Relaxed point defects in InAl3Sb4 (Pmc21)

Each is one defect in a periodic cell, named by the atoms that it adds and removes. Nearby atoms may have rearranged, and its site needn't be the most stable one. Unless it was free, the lattice is the bulk crystal's, which may come from another functional.

One interstitial H atom (Al24HIn8Sb32, charge +1), loosely relaxed in r2SCAN:
65
Lattice="-8.8243 0 7.2817 8.8243 0 7.2817 0 15.3123 0" pbc="T T T"
Al -0.013 10.156 0.011
H -0.148 2.636 1.409
Sb -2.233 6.39 2.703
Sb 2.197 6.387 2.703
Sb -0.015 10.095 2.698
Sb 2.18 14.143 2.686
Sb -2.227 14.151 2.688
Sb -0.042 2.617 3.17
Al -2.223 8.905 3.641
Al 2.192 8.903 3.641
Al -2.311 1.283 3.721
Al 2.249 1.288 3.681
Al 4.398 5.182 3.652
Al -0.021 5.258 3.69
In -4.441 12.748 3.667
In -0.026 12.741 3.681
In 4.393 12.743 3.674
Sb -6.53 1.113 6.295
Sb 6.495 1.109 6.285
Sb 2.191 1.161 6.345
Sb -4.415 5.254 6.331
Sb 4.396 5.251 6.336
Sb -6.63 8.956 6.342
Sb -2.218 8.962 6.339
Sb 2.191 8.96 6.339
Sb 6.604 8.959 6.343
Sb -2.237 1.154 6.375
Sb -0.012 5.24 6.377
Sb -4.437 12.701 6.485
Sb -0.022 12.713 6.493
Sb 4.391 12.704 6.491
In -4.415 2.625 7.327
In -0.019 2.572 7.323
In 4.377 2.616 7.319
Al -6.603 6.454 7.288
Al -2.22 6.462 7.283
Al 2.199 6.459 7.283
Al 6.584 6.456 7.288
Al -4.424 10.156 7.291
Al -0.013 10.163 7.29
Al 4.395 10.156 7.292
Al -6.642 13.957 7.312
Al -2.235 13.967 7.304
Al 2.186 13.979 7.298
Al 6.6 13.957 7.313
Sb -2.234 6.393 9.976
Sb 2.199 6.393 9.975
Sb -4.427 10.095 9.98
Sb -0.015 10.093 9.981
Sb 4.396 10.097 9.981
Sb -2.228 14.138 9.956
Sb 2.18 14.148 9.953
Sb -4.435 2.635 10.134
Sb 4.39 2.632 10.132
Sb -0.023 2.616 10.151
Al -2.249 1.308 10.898
Al 2.203 1.314 10.906
Al -0.018 5.2 10.89
Al 4.39 5.18 10.928
Al -2.222 8.901 10.924
Al 2.192 8.9 10.924
In -0.021 12.744 10.951
Sb -0.01 5.321 13.59
Sb -0.02 12.705 13.77
In -0.018 2.557 13.961

One interstitial H atom (Al24HIn8Sb32, charge -1), loosely relaxed in r2SCAN:
65
Lattice="-8.8243 0 7.2817 8.8243 0 7.2817 0 15.3123 0" pbc="T T T"
Sb -2.191 6.357 2.665
Sb -0.006 10.086 2.688
Sb -2.247 14.149 2.701
Sb 2.189 14.163 2.654
Sb -0.01 2.597 2.815
Sb 2.21 6.383 2.752
Al 2.192 1.326 3.648
Al 0.001 5.139 3.63
Al -2.222 8.869 3.597
Al -2.212 1.329 3.654
Al 2.191 8.885 3.694
In -0.012 12.752 3.655
In 4.404 12.789 3.658
In -4.426 12.737 3.789
Sb -6.792 9.047 6.174
Sb -6.628 1.12 6.323
Sb -2.225 1.141 6.321
Sb 2.207 1.134 6.319
Sb 6.634 1.187 6.319
Sb -4.31 5.196 6.294
Sb 0.094 5.17 6.321
Sb 4.492 5.231 6.336
Sb -2.188 8.876 6.291
Sb 6.581 8.914 6.343
Sb 2.165 8.95 6.38
Sb -0.022 12.726 6.48
Sb 4.414 12.709 6.481
Sb -4.413 12.454 6.592
Al -2.102 6.376 7.242
Al 6.755 6.378 7.24
In -0.001 2.529 7.324
In -4.436 2.556 7.296
In 4.408 2.569 7.29
Al 2.267 6.417 7.267
Al -0.059 10.175 7.262
Al 4.392 10.153 7.274
Al 8.736 10.196 7.275
Al -6.553 13.923 7.267
Al -2.292 13.943 7.261
Al 2.204 13.966 7.31
Al 6.6 14.022 7.313
Al -6.12 6.804 7.427
Al -4.512 9.585 7.43
H -4.776 7.874 7.945
Sb -0.059 10.108 9.942
Sb -2.211 14.175 9.933
Sb -2.181 6.361 9.962
Sb 2.203 6.358 9.959
Sb 4.406 10.112 9.96
Sb 2.214 14.137 9.979
Sb -4.423 2.616 10.125
Sb -0.002 2.624 10.149
Sb 4.4 2.598 10.116
Sb -4.44 10.107 10.054
Al 2.171 8.9 10.799
Al -2.213 1.334 10.933
Al 2.197 1.315 10.944
Al -4.393 5.174 10.927
Al 4.423 5.16 10.891
Al -2.232 8.868 10.925
Al 0.011 5.175 11.008
In -0.024 12.755 10.951
Sb 0.264 5.341 13.689
Sb -0.028 12.744 13.778
In 0.02 2.655 14.536

One interstitial H atom (Al24HIn8Sb32, atomic moments summing to 0.5 μB), loosely relaxed in r2SCAN:
65
Lattice="-8.8243 0 7.2817 8.8243 0 7.2817 0 15.3123 0" pbc="T T T"
H -0.051 2.631 1.448
Sb -2.222 6.382 2.689
Sb 2.181 6.38 2.689
Sb -0.016 10.099 2.697
Sb -2.232 14.175 2.674
Sb 2.183 14.17 2.671
Sb -0.026 2.619 3.386
Al 4.385 5.179 3.645
Al -2.225 8.894 3.629
Al 2.193 8.894 3.629
Al -2.293 1.3 3.746
Al 2.24 1.3 3.736
Al -0.021 5.242 3.715
In -4.432 12.755 3.662
In -0.025 12.761 3.658
In 4.384 12.754 3.666
Sb -6.579 1.118 6.235
Sb 6.528 1.113 6.226
Sb -4.422 5.241 6.331
Sb 4.395 5.239 6.333
Sb -6.632 8.955 6.341
Sb -2.224 8.96 6.331
Sb 2.193 8.958 6.331
Sb 6.602 8.956 6.34
Sb -2.272 1.143 6.391
Sb 2.221 1.146 6.383
Sb -0.017 5.274 6.393
Sb -4.438 12.697 6.482
Sb -0.021 12.715 6.478
Sb 4.393 12.697 6.486
In -4.471 2.593 7.315
In -0.024 2.571 7.261
In 4.424 2.589 7.314
Al -6.633 6.44 7.263
Al 6.604 6.441 7.262
Al -2.236 6.463 7.29
Al 2.206 6.459 7.288
Al -4.427 10.157 7.285
Al -0.015 10.164 7.279
Al 4.395 10.156 7.286
Al 8.809 10.158 7.288
Al -6.636 13.987 7.288
Al -2.238 13.962 7.307
Al 2.192 13.967 7.307
Al 6.592 13.987 7.29
Sb -2.241 6.391 9.979
Sb 2.203 6.391 9.977
Sb -4.426 10.099 9.977
Sb -0.015 10.094 9.975
Sb 4.393 10.099 9.977
Sb -2.227 14.141 9.956
Sb 2.178 14.144 9.958
Sb -4.454 2.63 10.127
Sb -0.025 2.62 10.101
Sb 4.404 2.628 10.128
Al -2.245 1.327 10.87
Al 2.194 1.329 10.877
Al -0.019 5.189 10.875
Al 4.4 5.177 10.925
Al -2.223 8.898 10.921
Al 2.191 8.896 10.922
In -0.023 12.746 10.96
Sb -0.015 5.304 13.543
Sb -0.021 12.71 13.779
In -0.029 2.562 14.174
